Relaxed structures: Fm-3m KBr(100) on P4/nmm ThOTe(001)

4 cells of KBr(100) on 5 of ThOTe(001), with [01-1] along [120]; the film is strained by −0.2% and −0.2% in the plane and +0.3% along its normal. The learned potential PET-MAD placed the film on the substrate, for up to three pairs of terminations. DFT then relaxed up to 6 Å on each side of the interface, with the rest of the substrate held and the rest of the film rigid, and the same atoms of each slab alone.

The interface (24 Br, 24 K, 30 O, 30 Te and 30 Th atoms), relaxed in r2SCAN+rVV10:
138
Lattice="4.1307 8.2614 0 -8.2614 4.1307 0 0 0 56" pbc="T T F"
Te -6.199 4.131 7.617
Te -2.068 4.131 7.617
Te 2.063 4.131 7.617
Te -2.068 8.262 7.617
Te 2.063 8.262 7.617
Th -0.004 2.065 9.168
Th -4.135 6.196 9.168
Th -0.004 6.196 9.168
Th -4.135 10.326 9.168
Th -0.004 10.326 9.168
O 0 -0.001 10.409
O -2.066 2.066 10.411
O -4.131 4.13 10.409
O 0 4.13 10.409
O -6.197 6.196 10.411
O -2.066 6.196 10.411
O 2.065 6.196 10.411
O -4.131 8.261 10.409
O 0 8.261 10.409
O -2.066 10.327 10.411
Th -6.199 4.132 11.678
Th -2.068 4.132 11.678
Th 2.063 4.132 11.678
Th -2.068 8.262 11.678
Th 2.063 8.262 11.678
Te -4.131 2.065 13.146
Te 0 2.065 13.146
Te -4.131 6.196 13.146
Te 0 6.196 13.146
Te -4.131 10.327 13.146
Te -6.196 4.131 15.274
Te -2.065 4.131 15.274
Te 2.065 4.131 15.274
Te -2.065 8.261 15.274
Te 2.065 8.261 15.274
Th -4.131 2.065 16.762
Th 0 2.065 16.762
Th -4.131 6.196 16.762
Th 0 6.196 16.762
Th -4.131 10.327 16.762
O 0 0 18.043
O -2.065 2.065 18.043
O -4.131 4.131 18.043
O 0 4.131 18.043
O -6.196 6.196 18.043
O -2.065 6.196 18.043
O 2.065 6.196 18.043
O -4.131 8.261 18.043
O 0 8.261 18.043
O -2.065 10.327 18.043
Th -6.196 4.131 19.324
Th -2.065 4.131 19.324
Th 2.065 4.131 19.324
Th -2.065 8.261 19.324
Th 2.065 8.261 19.324
Te -4.131 2.065 20.812
Te 0 2.065 20.812
Te -4.131 6.196 20.812
Te 0 6.196 20.812
Te -4.131 10.327 20.812
Te -6.196 4.131 22.94
Te -2.065 4.131 22.94
Te 2.065 4.131 22.94
Te -2.065 8.261 22.94
Te 2.065 8.261 22.94
Th -0.001 2.064 24.425
Th -4.129 6.199 24.421
Th -0.004 6.199 24.421
Th -4.129 10.326 24.42
Th -0.001 10.324 24.42
O -2.072 2.063 25.689
O -4.129 4.13 25.699
O -0.003 4.135 25.687
O -6.188 6.197 25.683
O -2.07 6.2 25.695
O 2.061 6.198 25.699
O -4.127 8.271 25.696
O -0.003 8.259 25.704
O -2.059 10.325 25.703
O -4.13 12.383 25.684
Th -6.194 8.262 26.95
Th -6.197 4.131 26.953
Th -2.066 4.133 26.953
Th -2.067 8.263 26.981
Th 2.065 8.261 26.958
Te 0.01 2.054 28.504
Te -4.139 6.212 28.539
Te -0.01 6.18 28.544
Te -4.137 10.337 28.548
Te -4.12 2.072 28.55
Br -2.272 8.675 31.869
Br 1.859 6.647 32.048
K -5.375 7.658 32.032
K -3.332 11.802 32.041
Br -4.374 4.535 32.076
K -1.262 5.604 32.067
K 0.818 9.728 32.106
Br -0.228 2.539 32.189
K -4.355 4.571 35.32
Br -1.259 5.617 35.311
K 1.845 6.634 35.309
Br -5.372 7.673 35.293
K -2.287 8.704 35.253
Br 0.803 9.73 35.329
Br -3.319 11.791 35.298
K -0.218 2.51 35.364
Br -0.22 2.507 38.58
Br -4.351 4.572 38.58
K -1.253 5.605 38.58
Br 1.845 6.638 38.58
K -5.383 7.67 38.58
Br -2.285 8.703 38.58
K 0.813 9.736 38.58
K -3.318 11.801 38.58
K -0.22 2.507 41.863
K -4.351 4.572 41.863
Br -1.253 5.605 41.863
K 1.845 6.638 41.863
Br -5.383 7.67 41.863
K -2.285 8.703 41.863
Br 0.813 9.736 41.863
Br -3.318 11.801 41.863
Br -0.224 2.507 45.14
Br -4.355 4.572 45.14
K -1.241 5.613 45.15
Br 1.841 6.637 45.14
K -5.372 7.679 45.15
Br -2.29 8.703 45.14
K 0.824 9.744 45.15
K -3.306 11.809 45.15
K -0.22 2.507 48.411
K -4.35 4.572 48.411
Br -1.253 5.604 48.427
K 1.846 6.638 48.411
Br -5.383 7.67 48.427
K -2.285 8.703 48.411
Br 0.813 9.735 48.427
Br -3.318 11.8 48.427

The strained slab of Fm-3m KBr(100) alone (24 Br and 24 K atoms), relaxed in r2SCAN+rVV10:
48
Lattice="4.1307 8.2614 0 -8.2614 4.1307 0 0 0 30.24" pbc="T T F"
Br -0.208 2.528 6.916
Br -4.332 4.594 6.924
Br 1.865 6.661 6.916
K -5.374 7.685 6.943
Br -2.277 8.725 6.915
K 0.819 9.752 6.946
K -3.299 11.82 6.944
K -1.23 5.631 6.95
K -0.207 2.51 10.193
K -4.341 4.58 10.195
Br -1.249 5.606 10.203
K 1.854 6.646 10.192
Br -5.377 7.682 10.209
K -2.277 8.708 10.194
Br 0.82 9.74 10.207
Br -3.308 11.807 10.206
Br -0.218 2.509 13.478
Br -4.349 4.574 13.478
K -1.25 5.607 13.478
Br 1.847 6.639 13.478
K -5.381 7.672 13.478
Br -2.283 8.705 13.478
K 0.815 9.737 13.478
K -3.316 11.803 13.478
K -0.218 2.509 16.761
K -4.349 4.574 16.761
Br -1.25 5.607 16.761
K 1.847 6.639 16.761
Br -5.381 7.672 16.761
K -2.283 8.705 16.761
Br 0.815 9.737 16.761
Br -3.316 11.803 16.761
Br -0.222 2.508 20.038
Br -4.353 4.574 20.038
K -1.239 5.615 20.048
Br 1.843 6.639 20.038
K -5.37 7.68 20.048
Br -2.288 8.704 20.038
K 0.826 9.746 20.048
K -3.304 11.811 20.048
K -0.217 2.509 23.309
K -4.348 4.574 23.309
Br -1.251 5.606 23.325
K 1.848 6.64 23.309
Br -5.381 7.671 23.325
K -2.283 8.705 23.309
Br 0.815 9.736 23.325
Br -3.316 11.802 23.325
